Relaxed structures from a DFT study of these cases:
- interstitial S in Ir (Fm-3m)
- a neutral Ir vacancy in Ir (Fm-3m)
- S trapped at a vacancy in Ir (Fm-3m)
- S migration by the interstitial mechanism in Ir (Fm-3m)

They can include metastable forms, forms that only their symmetry keeps from distorting, and reference structures, such as a clean host or a free molecule. Many lattices were held, and may come from another functional. Learned potentials proposed many of the starting structures, and made any amorphous part.

A supercell (108 Ir and 1 S atoms), relaxed in r2SCAN:
109
Lattice="0 -11.5584 0 -11.5584 0 0 0 0 -11.5584" pbc="T T T"
Ir -3.853 -3.854 -11.554
S -9.631 -9.633 -9.631
Ir -7.466 -9.633 -9.632
Ir -3.853 -9.633 -9.632
Ir -0.239 -9.633 -9.632
Ir -5.748 -7.675 -9.632
Ir -1.957 -7.675 -9.632
Ir -9.632 -7.467 -9.632
Ir -3.853 -5.777 -9.632
Ir -7.674 -5.749 -9.632
Ir -0.031 -5.749 -9.632
Ir -9.632 -3.854 -9.632
Ir -5.776 -3.854 -9.632
Ir -1.929 -3.854 -9.632
Ir -7.674 -1.958 -9.632
Ir -0.031 -1.958 -9.632
Ir -3.853 -1.93 -9.632
Ir -9.632 -0.24 -9.632
Ir -5.748 -0.033 -9.632
Ir -1.957 -0.032 -9.632
Ir -5.748 -9.633 -7.674
Ir -1.957 -9.633 -7.674
Ir -7.681 -7.682 -7.681
Ir -3.853 -7.695 -7.694
Ir -0.025 -7.681 -7.681
Ir -5.77 -5.771 -7.702
Ir -1.935 -5.771 -7.702
Ir -9.632 -5.749 -7.674
Ir -7.694 -3.854 -7.694
Ir -3.853 -3.854 -7.709
Ir -0.011 -3.853 -7.694
Ir -9.632 -1.958 -7.674
Ir -5.77 -1.936 -7.702
Ir -1.935 -1.936 -7.702
Ir -7.681 -0.026 -7.681
Ir -3.853 -0.012 -7.694
Ir -0.025 -0.026 -7.68
Ir -9.632 -9.633 -7.465
Ir -3.853 -9.633 -5.776
Ir -5.77 -7.703 -5.77
Ir -1.935 -7.703 -5.77
Ir -7.702 -5.771 -5.77
Ir -3.853 -5.776 -5.775
Ir -0.003 -5.771 -5.77
Ir -9.632 -3.854 -5.776
Ir -5.775 -3.854 -5.775
Ir -1.93 -3.854 -5.775
Ir -7.702 -1.936 -5.77
Ir -3.853 -1.931 -5.775
Ir -0.003 -1.936 -5.77
Ir -5.77 -0.004 -5.77
Ir -1.935 -0.004 -5.77
Ir -7.674 -9.633 -5.748
Ir -0.032 -9.633 -5.748
Ir -9.632 -7.675 -5.748
Ir -9.632 -0.033 -5.748
Ir -3.853 -11.555 -3.853
Ir -9.632 -9.633 -3.853
Ir -5.776 -9.633 -3.853
Ir -1.929 -9.633 -3.853
Ir -7.694 -7.695 -3.853
Ir -3.853 -7.71 -3.853
Ir -0.011 -7.695 -3.853
Ir -9.632 -5.777 -3.853
Ir -5.775 -5.776 -3.853
Ir -1.93 -5.776 -3.853
Ir -11.554 -3.854 -3.853
Ir -7.709 -3.854 -3.853
Ir -3.853 -3.854 -3.853
Ir -9.632 -1.93 -3.853
Ir -5.775 -1.931 -3.853
Ir -1.93 -1.931 -3.853
Ir -7.694 -0.012 -3.853
Ir -0.011 -0.012 -3.853
Ir -7.674 -9.633 -1.957
Ir -0.031 -9.633 -1.957
Ir -9.632 -7.675 -1.957
Ir -9.632 -0.032 -1.957
Ir -3.853 -9.633 -1.929
Ir -5.77 -7.703 -1.935
Ir -1.935 -7.703 -1.935
Ir -7.702 -5.771 -1.935
Ir -3.853 -5.776 -1.93
Ir -0.003 -5.771 -1.935
Ir -9.632 -3.854 -1.929
Ir -5.775 -3.854 -1.93
Ir -1.93 -3.854 -1.93
Ir -7.702 -1.936 -1.935
Ir -3.853 -1.931 -1.93
Ir -0.003 -1.936 -1.935
Ir -5.77 -0.004 -1.935
Ir -1.935 -0.004 -1.935
Ir -9.632 -9.633 -0.239
Ir -5.748 -9.633 -0.032
Ir -1.957 -9.633 -0.031
Ir -7.681 -7.681 -0.025
Ir -3.853 -7.695 -0.011
Ir -0.025 -7.681 -0.025
Ir -5.77 -5.771 -0.003
Ir -1.935 -5.771 -0.003
Ir -9.632 -5.749 -0.031
Ir -7.694 -3.854 -0.011
Ir -0.011 -3.854 -0.011
Ir -9.632 -1.958 -0.031
Ir -5.77 -1.936 -0.003
Ir -1.935 -1.936 -0.003
Ir -7.68 -0.026 -0.025
Ir -3.853 -0.012 -0.011
Ir -0.025 -0.026 -0.025

A supercell (107 Ir and 1 S atoms), relaxed in r2SCAN:
108
Lattice="0 -11.5584 0 -11.5584 0 0 0 0 -11.5584" pbc="T T T"
Ir -9.619 -9.635 -11.557
Ir -5.781 -9.635 -11.556
Ir -1.933 -9.614 -11.557
Ir -11.541 -7.724 -11.556
Ir -7.697 -7.7 -11.556
Ir -3.868 -7.693 -11.556
Ir -9.633 -5.782 -11.556
Ir -5.796 -5.782 -11.556
Ir -1.922 -5.782 -11.556
Ir -7.698 -3.864 -11.556
Ir -3.868 -3.871 -11.556
Ir -11.54 -3.84 -11.556
Ir -1.932 -1.951 -11.557
Ir -9.62 -1.928 -11.556
Ir -5.781 -1.929 -11.556
Ir -7.73 -0.003 -11.557
Ir -3.881 -0.003 -11.557
S -0.606 -0.002 -11.553
Ir -11.526 -9.615 -9.61
Ir -7.707 -9.633 -9.629
Ir -3.865 -9.628 -9.623
Ir -9.628 -7.708 -9.629
Ir -5.779 -7.708 -9.628
Ir -1.927 -7.708 -9.634
Ir -11.556 -5.782 -9.63
Ir -7.703 -5.782 -9.623
Ir -3.851 -5.782 -9.629
Ir -9.628 -3.856 -9.629
Ir -5.779 -3.856 -9.628
Ir -1.928 -3.856 -9.634
Ir -11.526 -1.951 -9.609
Ir -7.707 -1.931 -9.629
Ir -3.865 -1.936 -9.623
Ir -9.619 -0.003 -9.631
Ir -5.781 -0.003 -9.63
Ir -1.933 -0.003 -9.607
Ir -9.628 -9.634 -7.703
Ir -5.779 -9.633 -7.703
Ir -1.928 -9.639 -7.703
Ir -7.705 -7.708 -7.703
Ir -3.852 -7.706 -7.701
Ir -0.003 -7.699 -7.694
Ir -9.628 -5.782 -7.699
Ir -5.777 -5.782 -7.703
Ir -1.928 -5.782 -7.707
Ir -7.705 -3.856 -7.703
Ir -3.852 -3.858 -7.701
Ir -0.003 -3.866 -7.693
Ir -9.628 -1.93 -7.703
Ir -5.779 -1.931 -7.703
Ir -1.928 -1.926 -7.703
Ir -11.541 -0.003 -7.719
Ir -7.698 -0.003 -7.696
Ir -3.869 -0.003 -7.688
Ir -11.556 -9.635 -5.777
Ir -7.704 -9.628 -5.777
Ir -3.851 -9.634 -5.777
Ir -9.628 -7.704 -5.777
Ir -5.777 -7.708 -5.777
Ir -1.928 -7.712 -5.777
Ir -7.702 -5.782 -5.777
Ir -3.854 -5.782 -5.777
Ir -0.004 -5.782 -5.777
Ir -9.628 -3.86 -5.777
Ir -5.777 -3.857 -5.777
Ir -1.928 -3.852 -5.777
Ir -11.556 -1.929 -5.777
Ir -7.703 -1.936 -5.777
Ir -3.852 -1.93 -5.777
Ir -9.633 -0.003 -5.777
Ir -5.796 -0.003 -5.777
Ir -1.922 -0.003 -5.777
Ir -9.628 -9.634 -3.851
Ir -5.779 -9.633 -3.852
Ir -1.928 -9.639 -3.851
Ir -7.705 -7.708 -3.852
Ir -3.852 -7.706 -3.853
Ir -0.003 -7.699 -3.861
Ir -9.628 -5.782 -3.855
Ir -5.777 -5.782 -3.852
Ir -7.705 -3.856 -3.851
Ir -3.852 -3.858 -3.853
Ir -0.003 -3.866 -3.861
Ir -9.628 -1.93 -3.851
Ir -5.779 -1.931 -3.851
Ir -1.928 -1.925 -3.851
Ir -7.698 -0.003 -3.859
Ir -3.869 -0.003 -3.866
Ir -1.928 -5.782 -3.847
Ir -11.541 -0.003 -3.836
Ir -11.526 -9.614 -1.945
Ir -7.707 -9.633 -1.926
Ir -3.865 -9.628 -1.932
Ir -9.628 -7.708 -1.926
Ir -5.779 -7.708 -1.927
Ir -1.927 -7.708 -1.92
Ir -11.556 -5.782 -1.924
Ir -7.703 -5.782 -1.931
Ir -3.851 -5.782 -1.925
Ir -9.628 -3.856 -1.926
Ir -5.779 -3.856 -1.926
Ir -1.927 -3.856 -1.921
Ir -11.526 -1.95 -1.946
Ir -7.707 -1.931 -1.926
Ir -3.865 -1.936 -1.931
Ir -9.62 -0.003 -1.924
Ir -5.781 -0.003 -1.924
Ir -1.933 -0.003 -1.947
